Relaxed surfaces of Ge2SeS3Sn2 (Pm)

Miller indices refer to the conventional cell with roughly a = 4.4 Å, b = 7.8 Å, c = 11.0 Å, beta = 90.0°. A slab's termination, or an adsorbate's site, needn't be the most stable one. Unless it was free, the lattice is the bulk crystal's, which may come from another functional.

A (100) slab (12 Ge, 18 S, 6 Se and 12 Sn atoms), relaxed in r2SCAN+rVV10 with the first 20 atoms held:
48
Lattice="7.6608 0 0 0 10.9122 0 0 0 28.812" pbc="T T F"
Ge 3.83 9.592 11.622
Ge 0 9.557 11.682
Sn 3.83 3.943 12.661
Sn 0 3.99 12.709
Se 3.83 6.662 13.149
S 0 6.597 13.203
S 1.937 9.894 13.189
S 5.724 9.894 13.189
Ge 1.976 1.32 13.804
Ge 5.685 1.32 13.804
Sn 1.863 6.984 15.001
Sn 5.798 6.984 15.001
S 3.83 1.038 15.391
S 1.906 4.384 15.422
S 5.755 4.384 15.422
Se 0 1.109 15.454
Ge 3.83 9.599 16.103
Ge 0 9.563 16.164
Sn 3.83 3.95 17.143
Sn 0 3.997 17.19
Ge 0 8.879 7.73
Ge 3.83 8.969 7.678
Se 3.83 6.636 8.596
S 0 6.742 8.699
S 1.932 9.752 9.063
S 5.728 9.752 9.063
Ge 1.992 1.251 9.353
Ge 5.669 1.251 9.353
Sn 1.897 6.917 10.522
Sn 5.764 6.917 10.522
S 1.9 4.337 10.935
S 5.76 4.337 10.935
Se 0 1.131 10.994
S 3.83 1.057 10.967
Se 3.83 6.7 17.746
S 1.938 9.899 17.677
S 5.723 9.899 17.677
S 0 6.648 17.808
Ge 1.941 1.328 18.275
Ge 5.72 1.328 18.275
Sn 1.858 6.982 19.552
Sn 5.803 6.982 19.552
S 3.83 1.025 19.812
S 1.915 4.296 19.866
S 5.746 4.296 19.866
Se 0 0.937 19.95
Sn 3.83 3.198 21.231
Sn 0 3.294 21.306
